Relaxed structures: Im-3m Cr(100) on Ia-3 Gd2O3(110)

9 cells of Cr(100) on 1 of Gd2O3(110), with [013] along [1-1-1]; the film is strained by +4.8% and −1.1% in the plane and −2.0% along its normal. The learned potential PET-MAD placed the film on the substrate, for up to three pairs of terminations. DFT then relaxed up to 6 Å on each side of the interface, with the rest of the substrate held and the rest of the film rigid, and the same atoms of each slab alone.

The strained slab of Im-3m Cr(100) alone (Cr72), relaxed in r2SCAN+rVV10:
72
Lattice="9.281 0 0 -3.0936 8.7502 0 0 0 24" pbc="T T F"
Cr 3.039 0.005 6.855
Cr 6.133 0.005 6.855
Cr 9.227 0.005 6.855
Cr -0.054 2.922 6.855
Cr 3.039 2.922 6.855
Cr 6.133 2.922 6.855
Cr -0.054 5.839 6.855
Cr 3.039 5.839 6.855
Cr 6.133 5.839 6.855
Cr 1.492 1.464 8.295
Cr 4.586 1.464 8.295
Cr 7.68 1.464 8.295
Cr 1.492 4.38 8.295
Cr 4.586 4.38 8.295
Cr 7.68 4.38 8.295
Cr -1.601 7.297 8.295
Cr 1.493 7.297 8.295
Cr 4.586 7.297 8.295
Cr 3.039 0.005 9.782
Cr 6.133 0.005 9.782
Cr 9.227 0.005 9.782
Cr -0.054 2.922 9.782
Cr 3.039 2.922 9.782
Cr 6.133 2.922 9.782
Cr -0.054 5.839 9.782
Cr 3.039 5.839 9.782
Cr 6.133 5.839 9.782
Cr 1.492 1.464 11.248
Cr 4.586 1.464 11.248
Cr 7.68 1.464 11.248
Cr 1.492 4.38 11.248
Cr 4.586 4.38 11.248
Cr 7.68 4.38 11.248
Cr -1.601 7.297 11.248
Cr 1.493 7.297 11.248
Cr 4.586 7.297 11.248
Cr 3.039 0.005 12.723
Cr 6.133 0.005 12.723
Cr 9.227 0.005 12.723
Cr -0.054 2.922 12.723
Cr 3.039 2.922 12.723
Cr 6.133 2.922 12.723
Cr -0.054 5.839 12.723
Cr 3.039 5.839 12.723
Cr 6.133 5.839 12.723
Cr 1.492 1.464 14.168
Cr 4.586 1.464 14.168
Cr 7.68 1.464 14.168
Cr 1.492 4.38 14.168
Cr 4.586 4.38 14.168
Cr 7.68 4.38 14.168
Cr -1.601 7.297 14.168
Cr 1.493 7.297 14.168
Cr 4.586 7.297 14.168
Cr 3.039 0.005 15.614
Cr 6.133 0.005 15.614
Cr 9.227 0.005 15.614
Cr -0.054 2.922 15.614
Cr 3.039 2.922 15.614
Cr 6.133 2.922 15.614
Cr -0.054 5.839 15.614
Cr 3.039 5.839 15.614
Cr 6.133 5.839 15.614
Cr 1.492 1.464 17.059
Cr 4.586 1.464 17.059
Cr 7.68 1.464 17.059
Cr 1.492 4.38 17.059
Cr 4.586 4.38 17.059
Cr 7.68 4.38 17.059
Cr -1.601 7.297 17.059
Cr 1.493 7.297 17.059
Cr 4.586 7.297 17.059
